Relaxed structures: Pm-3m NbRh3(100) on R-3m TlBiS2(10-14)

5 cells of NbRh3(100) on 2 of TlBiS2(10-14), with [02-1] along [1-210]; the film is strained by +1.3% and −5.0% in the plane and +2.0% along its normal. The learned potential PET-MAD placed the film on the substrate, for up to three pairs of terminations. DFT then relaxed up to 6 Å on each side of the interface, with the rest of the substrate held and the rest of the film rigid, and the same atoms of each slab alone.

The interface (16 Bi, 15 Nb, 45 Rh, 32 S and 16 Tl atoms), relaxed in r2SCAN+rVV10:
124
Lattice="8.201 0 0 0 8.7439 0 0 0 48" pbc="T T F"
Tl 2.053 3.996 7.36
Tl 6.154 3.996 7.36
S 4.098 6.498 7.571
S 8.198 6.498 7.571
S 4.097 1.662 7.744
S 8.197 1.662 7.744
Bi 2.046 8.302 7.681
Bi 6.147 8.302 7.681
S 2.055 8.417 10.275
S 6.156 8.417 10.275
Bi 0.005 1.71 10.417
Bi 4.105 1.71 10.417
Tl 0.007 6.008 10.543
Tl 4.108 6.008 10.543
S 2.057 3.604 10.596
S 6.157 3.604 10.596
S 0 1.541 13.386
S 4.101 1.541 13.386
Bi 2.05 3.501 13.531
Bi 6.151 3.501 13.531
Tl 2.05 7.873 13.531
Tl 6.151 7.873 13.531
S 0 5.462 13.677
S 4.101 5.462 13.677
S 2.05 3.464 16.372
S 6.151 3.464 16.372
Tl 0 1.052 16.517
Tl 4.101 1.052 16.517
Bi 0 5.424 16.517
Bi 4.101 5.424 16.517
S 2.05 7.385 16.662
S 6.151 7.385 16.662
S 0 5.387 19.357
S 4.101 5.387 19.357
Tl 2.05 2.975 19.502
Tl 6.151 2.975 19.502
Bi 2.05 7.347 19.502
Bi 6.151 7.347 19.502
S 0 0.564 19.648
S 4.101 0.564 19.648
S 2.05 7.31 22.342
S 6.151 7.31 22.342
Bi 0 0.526 22.488
Bi 4.101 0.526 22.488
Tl 0 4.898 22.488
Tl 4.101 4.898 22.488
S 2.05 2.487 22.633
S 6.151 2.487 22.633
S 0.031 0.513 25.187
S 4.146 0.524 25.252
Bi 1.974 2.608 25.325
Bi 6.051 2.56 25.325
S 0.02 4.44 25.423
Tl 2 6.863 25.417
S 4.102 4.419 25.451
Tl 6.113 6.939 25.618
Tl 7.166 0.803 28.124
Tl 2.304 0.21 28.168
Bi 6.515 4.03 28.479
Bi 3.098 5.497 28.722
S 0.807 3.186 28.902
S 4.239 2.016 29.429
S 0.418 6.633 29.36
S 5.614 7.423 29.397
Rh 1.053 4.725 30.814
Rh 5.929 2.915 30.943
Rh 7.536 8.197 30.887
Rh 2.641 1.179 31.034
Nb 0.199 2.077 31.005
Nb 6.714 5.566 30.987
Rh 4.257 6.449 31.023
Nb 5.068 0.337 31.131
Nb 3.507 3.817 31.06
Nb 1.874 7.414 31.135
Rh 7.571 3.829 32.837
Rh 0.981 0.327 32.892
Rh 6.744 1.184 32.91
Rh 1.822 2.984 32.881
Rh 5.113 4.698 32.9
Rh 2.638 5.571 32.923
Rh 0.178 6.414 32.895
Rh 5.949 7.3 32.936
Rh 4.288 2.105 32.992
Rh 3.489 8.217 33.004
Nb 5.113 0.339 34.948
Rh 2.624 1.216 34.899
Rh 5.947 2.965 34.884
Nb 3.462 3.833 34.942
Rh 0.99 4.691 34.879
Rh 4.292 6.442 34.9
Nb 1.819 7.308 34.948
Rh 7.574 8.193 34.895
Nb 0.183 2.083 34.953
Nb 6.75 5.578 34.954
Rh 1.005 0.331 36.869
Rh 6.745 1.205 36.856
Rh 4.285 2.079 36.869
Rh 1.825 2.954 36.856
Rh 7.566 3.828 36.869
Rh 5.105 4.702 36.856
Rh 2.645 5.577 36.869
Rh 0.184 6.451 36.856
Rh 5.926 7.326 36.869
Rh 3.465 8.2 36.856
Rh 2.644 1.204 38.832
Rh 5.925 2.953 38.832
Rh 1.004 4.701 38.832
Rh 4.284 6.45 38.832
Rh 7.565 8.199 38.832
Nb 5.104 0.331 38.869
Nb 0.183 2.08 38.869
Nb 3.463 3.829 38.869
Nb 6.744 5.578 38.869
Nb 1.823 7.327 38.869
Rh 1.005 0.329 40.693
Rh 6.747 1.203 40.672
Rh 4.286 2.078 40.693
Rh 1.826 2.952 40.672
Rh 7.566 3.826 40.693
Rh 5.107 4.701 40.672
Rh 2.646 5.575 40.693
Rh 0.186 6.45 40.672
Rh 5.926 7.324 40.693
Rh 3.466 8.198 40.672

The strained slab of Pm-3m NbRh3(100) alone (15 Nb and 45 Rh atoms), relaxed in r2SCAN+rVV10:
60
Lattice="8.201 0 0 0 8.7439 0 0 0 23.04" pbc="T T F"
Rh 2.668 1.203 6.649
Rh 5.948 2.952 6.649
Rh 1.028 4.701 6.649
Rh 4.308 6.45 6.649
Rh 7.588 8.198 6.649
Nb 5.128 0.327 6.72
Nb 0.207 2.076 6.72
Nb 3.488 3.825 6.72
Nb 6.768 5.574 6.72
Nb 1.848 7.322 6.72
Rh 1.028 0.328 8.57
Rh 6.768 1.202 8.578
Rh 4.308 2.077 8.57
Rh 1.848 2.951 8.578
Rh 7.588 3.826 8.57
Rh 5.128 4.7 8.578
Rh 2.668 5.574 8.57
Rh 0.207 6.449 8.578
Rh 5.948 7.323 8.57
Rh 3.488 8.198 8.578
Nb 5.128 0.328 10.586
Rh 2.668 1.202 10.558
Nb 0.207 2.077 10.586
Rh 5.948 2.951 10.558
Nb 3.488 3.826 10.586
Rh 1.028 4.7 10.558
Nb 6.768 5.574 10.586
Rh 4.308 6.449 10.558
Nb 1.848 7.323 10.586
Rh 7.588 8.197 10.558
Rh 1.028 0.328 12.519
Rh 6.768 1.202 12.506
Rh 4.308 2.077 12.519
Rh 1.848 2.951 12.506
Rh 7.588 3.826 12.519
Rh 5.128 4.7 12.506
Rh 2.668 5.575 12.519
Rh 0.207 6.448 12.506
Rh 5.948 7.323 12.519
Rh 3.488 8.197 12.506
Nb 5.126 0.329 14.519
Rh 2.667 1.201 14.482
Nb 0.206 2.078 14.519
Rh 5.947 2.95 14.482
Nb 3.486 3.826 14.519
Rh 1.027 4.699 14.482
Nb 6.766 5.575 14.519
Rh 4.307 6.448 14.482
Nb 1.846 7.324 14.519
Rh 7.588 8.196 14.482
Rh 1.028 0.326 16.343
Rh 6.77 1.201 16.322
Rh 4.309 2.075 16.343
Rh 1.849 2.949 16.322
Rh 7.589 3.824 16.343
Rh 5.13 4.698 16.322
Rh 2.668 5.573 16.343
Rh 0.209 6.447 16.322
Rh 5.949 7.322 16.343
Rh 3.489 8.196 16.322

The interface (16 Bi, 15 Nb, 45 Rh, 32 S and 16 Tl atoms), relaxed in r2SCAN+rVV10:
124
Lattice="8.201 0 0 0 8.7439 0 0 0 48" pbc="T T F"
Tl 2.053 3.996 7.347
Tl 6.154 3.996 7.347
S 4.098 6.498 7.558
S 8.198 6.498 7.558
S 4.097 1.662 7.731
S 8.197 1.662 7.731
Bi 2.046 8.302 7.668
Bi 6.147 8.302 7.668
S 2.055 8.417 10.262
S 6.156 8.417 10.262
Bi 0.005 1.71 10.404
Bi 4.105 1.71 10.404
Tl 0.007 6.008 10.53
Tl 4.108 6.008 10.53
S 2.057 3.604 10.583
S 6.157 3.604 10.583
S 0 1.541 13.373
S 4.101 1.541 13.373
Bi 2.05 3.501 13.518
Bi 6.151 3.501 13.518
Tl 2.05 7.873 13.518
Tl 6.151 7.873 13.518
S 0 5.462 13.664
S 4.101 5.462 13.664
S 2.05 3.464 16.359
S 6.151 3.464 16.359
Tl 0 1.052 16.504
Tl 4.101 1.052 16.504
Bi 0 5.424 16.504
Bi 4.101 5.424 16.504
S 2.05 7.385 16.649
S 6.151 7.385 16.649
S 0 5.387 19.344
S 4.101 5.387 19.344
Tl 2.05 2.975 19.489
Tl 6.151 2.975 19.489
Bi 2.05 7.347 19.489
Bi 6.151 7.347 19.489
S 0 0.564 19.634
S 4.101 0.564 19.634
S 2.05 7.31 22.329
S 6.151 7.31 22.329
Bi 0 0.526 22.475
Bi 4.101 0.526 22.475
Tl 0 4.898 22.475
Tl 4.101 4.898 22.475
S 2.05 2.487 22.62
S 6.151 2.487 22.62
S 0.106 0.585 25.186
S 4.133 0.575 25.231
Bi 2.037 2.566 25.332
Bi 6.1 2.595 25.335
Tl 6.206 6.754 25.342
S 0.051 4.447 25.432
S 4.192 4.475 25.378
Tl 1.942 6.839 25.379
Tl 4.033 7.478 27.889
Tl 7.412 8.599 28.033
Bi 7.02 3.194 28.676
S 1.15 2.164 28.951
Bi 3.249 4.391 29.027
S 4.817 0.933 29.64
S 6.466 6.159 29.633
S 1.6 7.777 29.637
Rh 0.781 0.857 30.922
Rh 1.555 3.47 30.931
Rh 6.502 1.784 30.962
Rh 4.033 2.638 31.009
Rh 7.297 4.428 31.019
Rh 4.846 5.298 31.032
Rh 2.382 6.122 31.018
Rh 8.121 7.009 31.022
Rh 5.68 7.903 31.012
Rh 3.228 8.726 31.033
Nb 7.313 0.03 32.905
Nb 2.372 1.775 32.863
Nb 5.668 3.519 32.864
Rh 3.187 4.368 32.938
Nb 0.764 5.248 32.895
Nb 4.026 7 32.909
Rh 4.857 0.895 32.975
Rh 8.115 2.638 32.955
Rh 6.506 6.145 32.987
Rh 1.55 7.912 32.972
Rh 3.208 0.023 34.917
Rh 0.749 0.899 34.918
Rh 6.488 1.772 34.922
Rh 4.024 2.639 34.917
Rh 1.565 3.509 34.918
Rh 7.307 4.39 34.919
Rh 4.844 5.255 34.915
Rh 2.387 6.136 34.91
Rh 8.131 7.02 34.928
Rh 5.669 7.888 34.916
Nb 7.308 0.021 36.833
Nb 2.388 1.769 36.833
Nb 5.668 3.518 36.833
Nb 0.748 5.267 36.833
Nb 4.028 7.016 36.833
Rh 4.847 0.892 36.868
Rh 8.127 2.64 36.868
Rh 3.207 4.389 36.868
Rh 6.487 6.138 36.868
Rh 1.567 7.887 36.868
Rh 3.206 0.017 38.847
Rh 0.747 0.893 38.845
Rh 6.486 1.766 38.847
Rh 4.027 2.642 38.845
Rh 1.566 3.515 38.847
Rh 7.307 4.39 38.845
Rh 4.846 5.263 38.847
Rh 2.387 6.139 38.845
Rh 8.127 7.012 38.847
Rh 5.667 7.888 38.845
Nb 7.31 0.019 40.74
Rh 4.848 0.895 40.732
Nb 2.389 1.768 40.74
Rh 8.129 2.644 40.732
Nb 5.67 3.517 40.74
Rh 3.208 4.393 40.732
Nb 0.749 5.265 40.74
Rh 6.489 6.142 40.732
Nb 4.029 7.014 40.74
Rh 1.568 7.89 40.732

The strained slab of Pm-3m NbRh3(100) alone (15 Nb and 45 Rh atoms), relaxed in r2SCAN+rVV10:
60
Lattice="8.201 0 0 0 8.7439 0 0 0 23.04" pbc="T T F"
Rh 0.744 0.821 6.691
Rh 6.484 1.695 6.672
Rh 4.024 2.57 6.691
Rh 1.564 3.444 6.672
Rh 7.304 4.319 6.691
Rh 4.844 5.193 6.672
Rh 2.384 6.067 6.691
Rh 8.124 6.942 6.672
Rh 5.664 7.816 6.691
Rh 3.204 8.691 6.672
Nb 2.384 1.696 8.467
Nb 5.664 3.444 8.467
Nb 0.744 5.193 8.467
Nb 4.024 6.942 8.467
Nb 7.304 8.691 8.467
Rh 4.844 0.821 8.573
Rh 8.124 2.57 8.573
Rh 3.204 4.319 8.573
Rh 6.484 6.067 8.573
Rh 1.564 7.816 8.573
Rh 0.744 0.821 10.514
Rh 6.484 1.695 10.516
Rh 4.024 2.57 10.514
Rh 1.563 3.444 10.516
Rh 7.304 4.318 10.514
Rh 4.844 5.193 10.516
Rh 2.384 6.067 10.514
Rh 8.124 6.942 10.516
Rh 5.664 7.816 10.514
Rh 3.204 8.69 10.516
Nb 2.384 1.697 12.437
Nb 5.665 3.446 12.437
Nb 0.744 5.195 12.437
Nb 4.025 6.944 12.437
Nb 7.305 8.692 12.437
Rh 4.844 0.819 12.472
Rh 8.124 2.568 12.472
Rh 3.203 4.317 12.472
Rh 6.484 6.066 12.472
Rh 1.563 7.814 12.472
Rh 0.743 0.821 14.45
Rh 4.024 2.569 14.45
Rh 7.304 4.318 14.45
Rh 2.383 6.067 14.45
Rh 5.664 7.816 14.45
Rh 6.483 1.694 14.451
Rh 1.562 3.442 14.451
Rh 4.843 5.191 14.451
Rh 8.123 6.94 14.451
Rh 3.203 8.689 14.451
Rh 4.845 0.823 16.337
Nb 2.386 1.696 16.344
Rh 8.125 2.572 16.337
Nb 5.666 3.444 16.344
Rh 3.205 4.321 16.337
Nb 0.746 5.193 16.344
Rh 6.485 6.069 16.337
Nb 4.026 6.942 16.344
Rh 1.565 7.818 16.337
Nb 7.306 8.691 16.344
